Relaxed structures: amorphous SiO2/HfO2 with an oxide layer of 75% Ba and 25% Al

Each slab has the added oxide between SiO2 below and HfO2 above. Learned potentials melted, quenched and relaxed it. DFT then relaxed only its middle, for up to 12 steps.

A slab (Al2Ba6Hf24O105Si24), relaxed in r2SCAN:
161
Lattice="10.5 0 0 0 10.5 0 0 0 29" pbc="T T F"
O 5.556 5.339 5.117
O 2.915 6.08 5.144
O 4.749 7.971 5.237
O 3.831 10.454 5.156
O 6.627 9.704 5.26
O 1.243 9.675 5.391
Si 4.431 6.442 5.622
O 7.293 3.114 5.669
O 9.223 9.119 5.659
Si 5.069 9.499 5.696
O 1.045 4.351 5.778
O 0.517 7.113 5.776
Si 2.395 0.167 5.954
O 1.891 1.73 6.009
Si 1.555 5.878 6.033
O 9.864 2.401 6.08
Si 6.113 4.17 6.115
Si 0.204 8.68 6.168
Si 7.862 9.688 6.337
Si 0.844 2.901 6.514
Si 8.362 2.306 6.646
O 4.822 3.277 6.588
O 8.015 0.734 6.825
O 4.457 6.346 7.236
O 5.171 9.845 7.295
O 2.683 10.059 7.441
O 6.718 4.893 7.454
O 1.917 5.953 7.614
O 7.599 8.615 7.552
O 0.293 8.938 7.774
O 8.348 3.036 8.117
O 0.941 3.118 8.127
Si 4.509 2.993 8.167
Si 3.371 5.82 8.299
Si 4.021 10.445 8.277
O 3.85 1.557 8.366
Si 7.117 3.914 8.698
O 3.652 4.265 8.717
O 5.877 2.926 9.052
Si 7.693 8.425 9.141
Si 0.116 8.812 9.375
O 6.772 7.186 9.582
O 9.193 8.074 9.607
Si 1.102 3.344 9.72
O 3.177 6.56 9.697
O 4.104 9.784 9.714
O 10.426 10.39 9.837
O 7.193 9.741 9.927
O 7.403 4.703 10.085
O 1.238 7.967 10.128
O 1.341 4.846 10.209
O 10.201 2.655 10.298
O 2.211 2.329 10.431
Si 9.993 1.103 10.802
Si 7.002 6.143 10.786
Si 1.752 6.462 10.763
O 8.432 1.081 11.261
Si 4.377 10.008 11.274
Si 7.242 10.442 11.387
O 5.669 0.529 11.489
O 5.507 5.973 11.453
O 0.342 6.344 11.788
Si 2.094 1.55 11.868
O 8.126 6.524 11.855
O 3.144 0.316 11.95
O 4.593 8.564 11.969
O 0.554 1.049 12.063
O 2.846 6.519 12.078
Si 4.409 6.924 12.321
Ba 5.244 3.332 12.408
Si 9.577 6.933 12.646
O 7.449 9.635 12.713
O 2.474 2.643 12.98
O 9.729 8.482 12.977
Ba 10.032 3.741 13.077
O 7.377 3.435 13.605
O 4.861 6.698 13.828
O 9.509 6.035 13.995
Hf 8.803 9.821 14.326
O 9.323 1.581 14.629
Al 2.524 3.102 14.672
Al 7.651 2.177 14.776
Ba 5.308 9.092 14.782
O 6.932 0.564 14.917
O 4.219 3.382 15.004
O 0.256 9.806 14.953
O 1.438 4.433 15.103
Ba 7.146 5.679 15.217
Ba 1.227 7.413 15.343
O 8.006 8.272 15.324
O 1.649 1.991 15.709
O 6.856 2.774 16.287
Hf 0.227 0.673 16.355
O 3.426 9.074 16.352
O 8.763 10.494 16.681
Hf 4.776 3.316 16.916
Hf 1.095 3.726 16.98
Hf 6.818 0.833 17.115
O 4.76 1.28 17.202
O 5.624 5.088 17.34
Hf 8.513 8.48 17.345
O 6.354 9.306 17.375
O 10.129 2.409 17.525
O 10.495 8.55 17.454
O 2.933 3.8 17.622
O 0.411 5.497 17.566
O 1.56 0.248 17.875
Hf 3.467 10.136 17.94
O 8.136 6.506 17.98
O 7.571 1.431 18.784
O 2.589 8.65 19.028
Hf 9.649 5.623 19.109
Hf 6.423 5.317 19.203
O 8.246 9.021 19.201
O 8.097 4.207 19.316
Ba 2.875 5.947 19.33
Hf 0.708 9.202 19.253
Hf 9.244 2.233 19.39
Hf 6.301 9.02 19.441
O 4.927 10.416 19.561
O 5.484 7.208 19.709
O 10.257 0.481 19.829
O 0.019 3.896 19.803
O 5.073 4.1 19.791
O 0.019 7.301 19.853
O 1.322 2.133 21.486
O 6.572 2.133 21.484
O 1.323 5.633 21.488
O 6.573 5.634 21.485
O 1.326 9.127 21.49
O 6.574 9.13 21.486
O 4.045 2.141 21.68
O 9.295 2.132 21.678
O 4.044 5.643 21.681
O 9.296 5.636 21.682
O 4.045 9.138 21.681
O 9.297 9.132 21.681
Hf 5.16 0.389 21.967
Hf 10.411 0.383 21.968
Hf 5.16 3.891 21.968
Hf 10.41 3.884 21.968
Hf 5.163 7.39 21.97
Hf 10.414 7.384 21.973
Hf 2.575 2.139 23.07
Hf 7.823 2.132 23.068
Hf 2.575 5.639 23.073
Hf 7.825 5.633 23.071
Hf 2.578 9.137 23.075
Hf 7.826 9.132 23.071
O 1.28 0.389 23.443
O 6.528 0.387 23.442
O 1.279 3.889 23.444
O 6.529 3.887 23.442
O 1.284 7.384 23.449
O 6.533 7.385 23.444
O 3.721 0.39 23.492
O 8.97 0.383 23.492
O 3.721 3.89 23.494
O 8.97 3.881 23.491
O 3.727 7.391 23.5
O 8.975 7.385 23.498

A slab (Al2Ba6Hf24O105Si24), relaxed in r2SCAN:
161
Lattice="10.5 0 0 0 10.5 0 0 0 29" pbc="T T F"
O 7.792 6.409 5.069
O 9.318 0.576 5.183
O 6.5 4.325 5.222
O 5.131 6.697 5.177
O 0.735 9.336 5.207
O 4.4 3.028 5.259
O 9.634 3.344 5.353
O 1.735 3.892 5.444
O 7.236 1.981 5.508
O 2.828 7.731 5.466
Si 6.416 5.857 5.644
O 10.344 5.91 5.56
Si 8.843 1.992 5.843
Si 5.953 2.95 5.824
O 9.013 8.357 5.823
Si 9.833 9.723 5.919
Si 0.259 4.372 5.964
Si 9.035 6.769 6.025
Si 2.049 9.017 6.064
Si 3.193 3.701 6.173
O 2.794 10.474 6.172
Si 3.943 6.858 6.28
O 3.531 5.275 6.654
O 3.059 2.506 7.295
O 6.294 5.914 7.273
O 9.304 1.963 7.412
O 5.747 2.725 7.413
Si 2.815 0.906 7.524
O 4.352 7.884 7.516
O 1.593 8.544 7.547
O 9.842 10.011 7.519
O 0.318 4.396 7.591
O 8.743 6.346 7.597
Si 10.226 0.905 8.246
O 1.346 0.961 8.215
O 3.918 0.04 8.41
Si 7.461 5.685 8.375
O 7.516 4.09 8.692
Si 4.279 8.95 8.727
Si 6.107 3.272 8.862
O 0.924 6.59 9.036
Si 0.623 4.99 9.125
Si 1.534 8.05 9.066
O 4.931 4.237 9.303
O 5.677 8.906 9.522
O 7.173 6.669 9.626
O 9.592 0.874 9.745
O 3.083 8.265 9.667
O 6.339 1.972 9.829
O 1.95 4.468 9.886
O 0.662 8.991 10.043
O 9.78 4.789 10.065
O 8.241 9.056 10.157
Al 3.567 3.966 10.334
Si 6.906 8.114 10.302
O 3.359 2.236 10.414
Si 8.884 10.382 10.81
Si 6.232 1.351 11.301
O 7.322 4.622 11.46
Si 8.974 4.925 11.509
O 2.263 10.498 11.51
O 4.874 0.446 11.597
O 7.64 0.587 11.637
Si 3.347 1.216 11.606
Si 0.987 9.461 11.568
O 4.505 4.573 11.816
O 6.446 7.991 11.827
O 10.035 10.158 11.983
O 9.154 6.394 12.134
Si 5.99 4.134 12.272
O 6.157 2.514 12.414
Ba 4.048 8.415 12.438
O 1.461 8.285 12.52
O 9.659 3.912 12.589
O 3.113 1.934 13.002
Ba 0.737 6.105 13.492
O 6.256 4.596 13.833
Ba 7.44 7.037 13.887
Ba 9.385 2.144 14.074
Al 3.358 2.062 14.674
O 4.953 7.732 14.994
O 4.892 2.689 15.193
O 9.539 7.836 15.222
Si 6.083 3.77 15.276
O 1.973 2.919 15.421
O 3.142 0.473 15.471
O 2.476 5.918 15.605
O 7.477 3.08 15.747
O 10.323 5.262 16.21
O 5.739 5.039 16.269
Hf 4.252 6.42 16.273
Ba 5.313 10.029 16.46
Hf 1.568 4.401 16.742
Hf 9.702 7.015 16.876
Hf 2.051 0.999 17.105
O 0.923 9.924 17.378
O 0.733 2.456 17.534
O 7.867 6.659 17.565
O 3.421 4.711 17.672
O 4.131 7.88 17.693
O 3.909 1.289 17.889
Ba 7.664 4.048 18.307
O 7.571 9.21 18.352
O 0.42 7.594 18.498
O 0.777 4.619 18.762
Hf 0.613 9.668 19.277
O 1.861 0.845 19.403
O 9.668 0.782 19.363
Hf 7.455 7.378 19.416
Hf 3.975 4.756 19.517
O 5.525 6.151 19.461
O 6.066 0.791 19.577
Hf 0.565 2.569 19.563
Hf 4.038 7.788 19.657
Hf 4.275 1.58 19.776
Hf 7.871 10.469 19.812
O 8.992 6.127 19.865
Hf 0.462 6.179 19.901
O 5.362 3.312 19.955
O 2.679 6.238 19.952
O 2.574 3.276 20.169
O 9.398 3.355 20.233
O 5.84 8.639 20.218
O 9.205 8.847 20.226
O 2.368 8.859 20.157
O 0.587 2.072 21.814
O 4.084 2.073 21.814
O 7.585 2.074 21.815
O 0.587 7.324 21.806
O 4.088 7.324 21.805
O 7.589 7.324 21.807
O 0.587 4.599 22.004
O 4.084 4.599 22.001
O 7.586 4.6 22.003
O 0.587 9.851 22.003
O 4.092 9.852 22.002
O 7.59 9.853 22
Hf 2.335 3.482 22.296
Hf 5.834 3.484 22.293
Hf 9.335 3.484 22.295
Hf 2.339 8.736 22.286
Hf 5.84 8.736 22.287
Hf 9.337 8.735 22.289
Hf 0.588 0.819 23.397
Hf 4.09 0.819 23.396
Hf 7.589 0.82 23.397
Hf 0.588 6.071 23.391
Hf 4.086 6.072 23.389
Hf 7.587 6.072 23.391
O 2.335 2.112 23.772
O 5.832 2.116 23.769
O 9.339 2.114 23.769
O 2.337 4.922 23.82
O 5.835 4.926 23.815
O 9.336 4.924 23.818
O 2.336 7.364 23.758
O 5.837 7.367 23.761
O 9.34 7.365 23.763
O 2.34 10.17 23.816
O 5.842 10.173 23.818
O 9.335 10.171 23.821

A slab (Al2Ba6Hf24O105Si24), relaxed in r2SCAN:
161
Lattice="10.5 0 0 0 10.5 0 0 0 29" pbc="T T F"
O 3.676 7.601 5.013
O 3.082 10.198 5.147
O 5.307 5.463 5.228
O 2.122 2.226 5.31
O 2.661 4.949 5.303
O 0.123 4.007 5.505
O 5.762 9.239 5.52
Si 3.829 6.07 5.61
O 0.396 0.261 5.738
Si 4.127 9.036 5.692
O 7.866 4.524 5.762
O 7.292 7.121 5.753
O 8.358 9.813 5.817
Si 1.979 0.696 5.885
O 8.884 2.026 5.863
Si 1.704 3.715 5.866
Si 6.698 5.622 6.109
Si 9.169 3.607 6.187
Si 7.172 8.71 6.186
Si 9.377 0.523 6.315
O 3.804 6.419 7.193
O 4.008 9.13 7.309
O 2.336 0.606 7.48
O 1.901 3.538 7.469
O 6.119 5.39 7.661
O 9.402 3.874 7.772
O 7.287 8.563 7.82
O 9.405 0.626 7.942
O 8.967 6.445 8.056
Si 3.455 10.267 8.304
Si 4.685 5.792 8.384
Si 9.754 5.168 8.677
O 0.86 5.498 8.729
Si 8.414 7.812 8.73
O 4.608 0.813 8.827
Si 2.004 4.34 8.852
O 9.761 8.667 8.897
O 3.557 4.818 9.104
O 4.996 7.109 9.219
Si 9.862 10.254 9.279
O 3.253 9.405 9.661
O 0.748 0.123 10.005
O 1.464 3.309 9.987
O 7.445 7.427 10.13
Si 5.323 1.442 10.168
O 9.357 5.133 10.248
O 6.934 1.551 10.265
O 8.704 10.322 10.402
O 4.933 2.996 10.47
Si 5.866 7.105 10.55
O 9.562 2.21 10.962
Si 3.989 9.454 11.113
Si 8.254 1.174 11.174
Si 0.51 2.903 11.229
O 5.41 5.643 11.186
O 4.757 0.394 11.311
O 5.168 8.325 11.428
Al 1.255 0.011 11.688
Si 5.106 4.089 11.682
Si 9.915 5.546 11.747
O 0.272 6.886 11.947
O 2.651 9.37 12.04
O 1.498 1.834 12.091
O 0.263 4.203 12.159
O 6.519 3.848 12.472
O 3.796 3.682 12.604
O 7.993 0.894 12.707
O 8.565 5.663 12.652
O 0.258 9.629 12.806
Al 1.183 8.107 12.892
Si 2.75 2.571 13.371
Si 7.453 4.798 13.494
Ba 7.748 8.603 13.554
O 3.456 1.234 13.84
O 6.453 5.987 14.037
Ba 5.987 1.845 14.159
O 2.067 7.617 14.217
O 1.741 3.238 14.36
O 8.128 3.761 14.515
Ba 10.024 1.703 14.567
O 6.122 9.966 14.985
Ba 3.618 9.246 15.377
O 5.161 4.258 15.59
Si 5.885 5.683 15.638
Ba 2.117 5.473 15.739
O 7.601 1.583 16.107
O 8.17 8.475 16.093
O 4.979 6.913 16.168
O 7.419 5.553 16.277
Hf 7.228 10.121 16.703
O 10.039 2.732 16.77
Hf 8.07 3.552 16.822
O 0.122 6.938 16.822
Hf 8.665 6.894 17.341
Ba 4.356 2.539 17.678
O 5.683 9.365 17.773
O 10.157 9.431 17.89
O 2.291 3.987 17.988
O 9.244 4.848 17.963
O 2.829 6.607 17.991
O 2.803 9.078 18.032
O 6.6 3.665 18.12
Hf 0.698 2.649 18.433
Hf 4.637 7.548 18.369
Hf 1.001 7.912 18.394
O 7.631 0.423 18.55
O 2.08 1.244 18.451
O 6.556 6.634 18.528
O 9.315 7.214 19.169
O 9.959 1.57 19.476
O 4.572 0.917 19.588
Hf 2.71 5.186 19.604
Hf 9.501 10.2 19.582
Hf 2.85 10.336 19.641
Hf 6.159 4.959 19.679
Hf 6.146 10.19 19.712
O 1.095 6.436 19.839
Hf 9.763 5.38 19.857
O 4.456 6.263 19.863
O 4.42 3.833 20.073
O 0.823 3.91 20.116
O 4.491 8.906 20.102
O 0.982 9.285 20.124
O 7.997 4.342 20.29
O 7.853 9.166 20.294
O 2.687 5.071 21.847
O 6.189 5.074 21.848
O 2.685 10.319 21.842
O 6.185 10.322 21.837
O 9.676 10.321 21.839
O 9.678 5.072 21.85
O 2.689 2.542 22.035
O 6.186 2.545 22.041
O 9.684 2.545 22.038
O 2.688 7.792 22.038
O 6.191 7.791 22.041
O 9.687 7.792 22.038
Hf 0.938 3.659 22.327
Hf 4.438 3.658 22.329
Hf 7.936 3.662 22.332
Hf 0.937 8.907 22.323
Hf 4.44 8.906 22.322
Hf 7.938 8.908 22.322
Hf 2.687 1.069 23.425
Hf 6.186 1.068 23.425
Hf 9.684 1.071 23.424
Hf 2.688 6.322 23.43
Hf 6.189 6.321 23.435
Hf 9.687 6.322 23.434
O 0.938 2.215 23.848
O 0.939 5.025 23.802
O 4.438 5.024 23.804
O 7.935 5.025 23.812
O 0.93 10.274 23.795
O 4.439 10.272 23.795
O 7.932 10.275 23.796
O 4.435 2.214 23.854
O 7.936 2.217 23.855
O 0.938 7.467 23.853
O 4.438 7.466 23.852
O 7.94 7.47 23.857

A slab (Al2Ba6Hf24O105Si24), relaxed in r2SCAN:
161
Lattice="10.5 0 0 0 10.5 0 0 0 29" pbc="T T F"
O 2.317 4.683 5.009
O 4.77 3.497 5.203
O 10.159 4.002 5.172
O 4.715 6.122 5.28
O 7.372 3.883 5.562
Si 3.841 4.795 5.602
O 1.594 2.268 5.783
Si 1.159 3.825 5.798
O 6.919 7.622 5.814
O 6.469 1.469 6.035
Si 6.066 3.047 6.086
Si 8.874 3.632 6.123
O 2.811 0.039 6.156
O 8.157 9.908 6.156
Si 5.41 7.195 6.29
O 8.982 2.022 6.417
O 4.389 8.449 6.358
O 9.612 7.793 6.57
Si 7.846 0.887 6.712
Si 8.081 8.376 6.697
Si 2.26 1.358 6.932
Si 3.17 9.232 7.049
O 3.602 4.779 7.201
O 1.856 8.238 7.215
O 1.033 4.197 7.385
O 8.996 4.578 7.446
O 3.384 2.216 7.744
O 5.712 3.369 7.658
Si 0.318 7.854 7.691
O 5.585 6.609 7.805
O 1.217 0.791 8.035
Si 4.162 3.597 8.143
O 7.768 0.681 8.298
Si 10.361 4.846 8.299
O 7.567 8.204 8.257
O 3.718 9.927 8.425
O 0.245 6.421 8.465
O 10.392 9.069 8.667
Si 6.455 7.296 8.983
Si 0.569 10.479 9.265
O 5.416 1.185 9.371
Si 6.997 1.075 9.631
O 10.108 3.899 9.621
O 4.022 3.873 9.723
O 5.54 8.406 9.698
Si 4.029 0.342 9.761
O 10.008 1.11 9.857
O 7.763 2.431 10.145
O 7.027 6.417 10.23
O 3.063 1.517 10.298
Si 9.432 2.553 10.305
O 1.556 9.965 10.382
O 7.13 10.395 10.771
Si 3.501 2.922 10.975
Si 5.941 9.286 10.982
O 4.532 10.077 11.164
O 2.275 6.291 11.331
O 2.061 3.564 11.512
O 4.998 6.151 11.847
Si 6.569 6.613 11.83
O 9.514 2.735 11.895
O 6.455 8.27 12.139
O 4.485 2.819 12.216
Si 1.851 4.987 12.227
Ba 0.952 8.68 12.238
Si 3.567 6.599 12.414
Ba 6.902 3.067 12.892
O 0.409 5.054 12.925
O 7.453 5.803 12.854
O 3.337 8.07 12.898
Al 10.156 3.515 13.26
O 3.042 5.299 13.344
O 10.39 10.328 14.025
O 2.508 0.566 14.328
O 0.575 2.421 14.307
Ba 4.625 9.61 14.42
O 8.921 3.762 14.469
Si 0.987 0.843 14.64
Ba 3.563 2.95 14.845
O 5.763 1.592 15.137
O 7.975 8.606 15.092
Ba 9.141 6.251 15.181
O 4.244 7.247 15.451
O 8.453 1.352 15.714
Al 9.615 2.667 15.709
Hf 9.219 9.883 15.752
O 0.566 0.915 16.248
O 2.643 4.957 16.238
O 0.148 8.521 16.3
Si 3.668 6.194 16.469
O 10.416 3.772 16.776
Hf 6.507 1.364 16.904
Ba 6.436 8.062 17.183
O 4.959 5.78 17.44
O 8.105 10.104 17.528
O 5.301 10.344 17.469
O 5.152 2.914 17.594
O 7.835 5.892 17.676
O 2.793 6.873 17.699
O 7.694 2.952 17.767
O 2.621 9.861 17.774
O 2.29 2.74 17.937
Hf 1.276 8.247 17.949
Hf 1.242 4.615 17.965
Hf 1.352 0.937 18.19
Hf 6.355 4.478 18.219
O 0.174 6.507 18.185
O 10.093 1.418 18.925
O 0.259 9.593 18.95
Hf 9.008 6.162 19.305
Hf 4.115 9.993 19.259
Hf 3.879 2.824 19.362
Hf 8.864 2.844 19.422
O 10.2 4.376 19.392
O 4.996 8.13 19.365
Hf 8.868 10.016 19.369
Hf 3.864 6.48 19.475
O 4.971 1.218 19.674
O 5.014 4.584 19.705
O 2.464 4.735 19.683
O 8.197 8.067 19.655
O 2.477 1.052 19.86
O 7.755 1.121 19.925
O 7.658 4.606 19.876
O 2.382 7.968 19.872
O 8.892 2.85 21.508
O 3.641 2.853 21.504
O 8.889 6.349 21.506
O 3.636 6.36 21.502
O 8.894 9.844 21.508
O 3.643 9.851 21.5
O 1.116 2.853 21.696
O 6.368 2.851 21.702
O 1.112 6.354 21.696
O 6.363 6.351 21.699
O 1.117 9.852 21.695
O 6.368 9.851 21.701
Hf 2.233 1.102 21.985
Hf 7.483 1.1 21.994
Hf 2.23 4.605 21.987
Hf 7.48 4.603 21.992
Hf 2.232 8.103 21.984
Hf 7.482 8.101 21.992
Hf 10.148 2.85 23.089
Hf 4.896 2.85 23.088
Hf 4.893 6.353 23.087
Hf 10.146 6.351 23.088
Hf 4.896 9.85 23.086
Hf 10.151 9.848 23.088
O 0.797 1.1 23.509
O 3.604 1.103 23.457
O 6.045 1.1 23.514
O 8.857 1.103 23.463
O 0.795 4.602 23.511
O 3.601 4.607 23.458
O 6.041 4.602 23.515
O 8.854 4.603 23.462
O 0.797 8.101 23.511
O 3.603 8.107 23.458
O 6.044 8.099 23.514
O 8.854 8.1 23.465

A slab (Al2Ba6Hf24O105Si24), relaxed in r2SCAN:
161
Lattice="10.5 0 0 0 10.5 0 0 0 30" pbc="T T F"
O 1.498 8.148 5.486
O 4.139 8.991 5.615
O 9.318 9.075 5.587
O 3.448 6.298 5.905
O 6.758 9.815 5.855
Si 2.994 7.885 6.089
Si 0.307 8.926 6.277
O 0.81 10.486 6.38
Si 5.265 9.789 6.541
Si 8.231 9.89 6.514
O 5.073 0.924 6.716
O 8.931 0.849 6.905
O 4.364 3.748 6.946
O 0.397 2.699 7.158
Si 3.603 5.219 7.166
Si 0.012 1.104 7.268
Si 4.455 2.186 7.553
O 2.082 4.79 7.597
O 2.825 8.132 7.696
O 10.45 8.149 7.695
O 2.952 1.601 7.751
O 5.263 8.869 7.919
O 8.076 9.159 7.947
Si 1.056 3.74 8.266
O 4.382 6.175 8.274
O 8.307 6.559 8.366
Si 9.045 8.014 8.524
Si 4.171 7.804 8.555
O 0.596 0.721 8.766
O 5.297 2.321 8.952
Si 2.056 1.378 9.084
O 6.665 4.502 9.067
O 10.365 4.466 9.073
O 1.802 2.927 9.475
Si 7.471 5.824 9.551
Si 5.734 3.501 9.977
O 9.297 8.606 10.025
O 0.44 6.667 10.131
O 4.137 8.025 10.145
O 2.803 0.497 10.225
O 6.462 6.907 10.157
O 4.473 4.349 10.527
Si 10.175 5.27 10.473
O 8.563 5.412 10.661
Si 0.018 7.995 10.963
O 1.318 8.952 11.033
Si 5.359 7.597 11.156
Ba 7.534 0.132 11.258
O 6.389 2.746 11.296
Si 1.939 10.384 11.475
O 0.702 0.924 11.636
O 0.187 4.78 11.91
Si 4.169 4.934 12.018
O 6.061 8.758 11.95
O 4.872 6.394 12.161
O 9.776 7.567 12.308
O 2.639 4.99 12.353
O 8.971 1.506 12.848
Si 6.298 3.216 12.946
O 2.718 10.348 12.909
Si 10.33 0.735 13.014
Si 1.229 5.411 13.046
O 4.787 3.857 13.073
O 7.357 4.327 13.238
O 10.096 9.66 13.201
O 1.362 7.012 13.298
Ba 7.525 6.98 13.646
Si 0.195 8.157 13.81
O 6.3 1.883 13.915
O 0.868 1.143 14.246
O 0.936 4.631 14.391
Si 2.034 10.455 14.434
Ba 9.196 3.312 14.645
O 1.403 9.014 14.785
O 9.701 7.574 14.892
Si 6.394 1.111 15.408
Ba 3.083 3.436 15.464
O 5.583 10.221 15.518
O 2.942 0.464 15.657
O 7.93 1.054 15.86
O 7.563 6.041 15.889
O 5.406 1.895 16.529
Ba 10.196 5.813 16.647
Al 4.373 0.417 16.69
O 5.188 4.478 16.749
O 9.157 3.115 17.148
O 1.784 4.362 17.193
Hf 6.247 6.065 17.235
Al 8.638 1.415 17.443
O 4.851 7.562 17.484
Ba 2.112 8.579 17.63
O 9.673 0.19 18.305
O 3.469 2.177 18.31
O 4.136 10.16 18.269
Hf 5.314 3.218 18.374
O 10.435 7.765 18.537
O 7.34 2.13 18.554
O 7.284 7.485 18.627
O 7.04 4.817 18.705
O 7.125 10.032 18.806
O 0.237 2.504 19.02
Hf 1.929 3.685 19.015
O 3.885 4.593 19.019
Hf 5.559 8.77 18.969
O 10.495 5.028 19.059
Hf 8.859 8.833 19.146
Hf 8.961 3.554 19.218
O 2.248 7.24 19.803
Hf 3.57 0.924 20.172
O 5.355 2.072 20.161
Hf 0.206 0.98 20.302
Hf 7.077 0.968 20.309
Hf 0.368 6.506 20.28
O 5.331 7.348 20.329
Hf 3.764 6.005 20.395
Hf 7.173 6.124 20.387
O 1.849 10.152 20.458
O 8.836 2.067 20.596
O 2.078 2.152 20.569
O 8.955 7.365 20.589
O 5.347 10.063 20.722
O 8.669 4.779 20.82
O 1.918 4.925 20.779
O 9.011 10.042 20.772
O 5.541 4.906 20.89
O 0.17 0.763 22.43
O 3.655 0.756 22.425
O 7.175 0.758 22.43
O 0.172 6.013 22.425
O 3.672 6.009 22.428
O 7.153 6.012 22.43
O 0.166 3.49 22.628
O 3.664 3.48 22.612
O 7.16 3.486 22.618
O 0.17 8.736 22.617
O 3.668 8.732 22.619
O 7.172 8.736 22.627
Hf 1.918 4.603 22.909
Hf 5.41 4.605 22.913
Hf 8.913 4.601 22.91
Hf 5.418 9.847 22.909
Hf 1.919 9.853 22.911
Hf 8.922 9.854 22.917
Hf 0.166 2.017 24.014
Hf 3.662 2.016 24.006
Hf 7.163 2.019 24.008
Hf 0.17 7.269 24.008
Hf 3.667 7.265 24.012
Hf 7.167 7.265 24.014
O 1.914 0.725 24.386
O 5.413 0.725 24.373
O 8.92 0.727 24.388
O 1.92 3.167 24.437
O 5.41 3.165 24.437
O 8.909 3.166 24.436
O 1.92 5.976 24.38
O 5.413 5.973 24.391
O 8.915 5.976 24.377
O 1.917 8.418 24.438
O 5.417 8.415 24.439
O 8.922 8.415 24.44

A slab (Al2Ba6Hf24O105Si24), relaxed in r2SCAN:
161
Lattice="10.5 0 0 0 10.5 0 0 0 30" pbc="T T F"
O 9.98 6.447 5.443
O 8.835 9.25 5.463
O 1.002 4.284 5.789
O 8.344 1.584 5.87
Si 9.176 7.733 6.081
O 4.013 0.08 6.244
O 3.7 4.014 6.206
O 8.813 4.104 6.184
O 5.351 8.254 6.237
O 2.123 1.965 6.309
Si 10.143 5.045 6.283
O 7.734 7.048 6.273
Si 8.335 0.041 6.392
O 6.27 3.27 6.455
Si 2.203 3.553 6.614
Si 7.845 2.907 6.705
O 1.362 9.98 6.668
O 6.756 10.362 6.731
O 5.545 5.747 6.824
Si 2.582 0.539 6.897
Si 5.262 9.753 6.86
Si 5.084 4.227 7.022
Si 6.294 7.138 6.954
O 10.095 8.07 7.378
O 9.394 0.018 7.647
Si 0.196 9.522 7.733
O 10.331 5.324 7.885
O 1.98 3.914 8.202
O 7.871 2.614 8.32
O 4.989 9.603 8.447
O 2.798 0.661 8.496
O 6.611 7.559 8.501
O 4.756 4.007 8.592
Si 0.583 4.335 8.932
O 10.26 2.956 9.105
O 0.914 9.46 9.182
Si 5.671 8.533 9.461
Si 8.704 3.132 9.611
Si 1.867 0.17 9.77
O 8.286 4.593 10.018
Si 4.676 3.741 10.177
O 0.903 5.32 10.164
O 4.562 7.65 10.214
O 0.725 1.097 10.441
O 6.691 9.133 10.529
Ba 8.773 6.837 10.585
O 5.634 2.533 10.722
O 3.184 3.364 10.729
O 8.787 2.162 10.902
O 5.118 5.14 10.851
O 9.074 10.047 10.9
O 2.855 10.267 10.97
Si 9.836 0.975 11.285
Si 4.484 6.523 11.39
Si 1.383 5.723 11.681
O 2.909 6.335 11.739
Si 7.631 9.784 11.693
O 7.051 0.717 12.114
Si 5.84 1.751 12.136
O 0.277 6.713 12.219
Si 2.643 3.263 12.279
Si 3.039 0.36 12.503
O 1.389 4.271 12.453
O 4.585 0.861 12.599
O 5.49 6.975 12.575
O 2.223 1.77 12.655
O 10.039 0.97 12.859
O 7.932 8.847 12.89
O 3.816 3.802 13.236
O 6.213 2.848 13.305
Ba 0.021 8.945 13.397
O 2.59 9.785 13.562
O 7.859 6.215 13.901
Ba 8.927 2.877 14.03
Si 6.276 6.631 13.982
Si 5.093 3.697 14.208
O 5.61 5.194 14.492
O 5.884 7.685 15.117
O 10.164 4.836 15.154
Al 9.054 6.248 15.254
O 9.687 7.844 15.527
O 4.879 3.026 15.618
Ba 2.667 8.731 15.854
Ba 7.552 9.496 15.857
O 2.298 3.034 16.07
O 8.9 1.376 16.264
Hf 1.129 4.503 16.447
O 2.016 6.262 16.45
Al 3.714 1.946 16.487
O 5.177 0.768 16.82
O 8.276 5.857 16.811
O 2.497 0.608 16.888
Ba 5.524 6.017 17.152
Hf 9.003 1.691 18.119
O 0.312 2.89 18.107
O 3.351 4.948 18.146
O 7.256 2.879 18.242
O 0.324 5.392 18.221
O 3.615 7.885 18.19
O 7.431 7.983 18.163
Hf 9.133 6.806 18.299
O 0.42 7.955 18.294
O 3.814 2.328 18.387
Hf 1.793 1.374 18.538
Hf 5.781 1.377 18.53
Hf 2.11 6.491 18.577
O 7.631 0.266 18.725
O 10.451 0.354 18.834
O 5.562 5.02 19.641
O 5.337 10.263 19.639
O 8.794 5.346 19.712
O 2.282 10.291 19.689
Hf 3.781 3.932 19.784
Hf 7.13 9.059 19.788
Hf 0.462 9.182 19.843
Hf 7.224 4.021 19.921
Hf 0.243 4.075 19.857
Hf 3.853 8.946 19.853
O 1.932 2.631 20.249
O 1.979 5.165 20.194
O 9.067 8.23 20.223
O 5.572 2.574 20.339
O 9.086 2.73 20.264
O 2.046 7.837 20.338
O 5.56 7.867 20.365
O 0.282 3.811 21.961
O 3.78 3.81 21.965
O 7.285 3.814 21.967
O 0.287 9.06 21.974
O 3.796 9.064 21.972
O 7.291 9.065 21.977
O 0.287 1.286 22.156
O 3.787 1.288 22.162
O 7.287 1.291 22.168
O 0.287 6.54 22.16
O 3.787 6.54 22.159
O 7.286 6.541 22.167
Hf 2.036 2.405 22.446
Hf 9.038 2.406 22.449
Hf 5.536 2.406 22.453
Hf 2.037 7.656 22.454
Hf 5.538 7.657 22.459
Hf 9.038 7.659 22.459
Hf 0.284 5.069 23.544
Hf 3.783 5.07 23.546
Hf 7.285 5.071 23.551
Hf 0.289 10.324 23.552
Hf 3.788 10.322 23.554
Hf 7.288 10.323 23.558
O 2.033 3.78 23.915
O 5.534 3.78 23.92
O 9.036 3.782 23.918
O 2.04 9.031 23.923
O 5.539 9.033 23.928
O 9.039 9.032 23.931
O 2.035 0.973 23.977
O 5.535 0.973 23.982
O 9.042 0.974 23.979
O 2.035 6.22 23.975
O 5.532 6.219 23.982
O 9.037 6.221 23.979
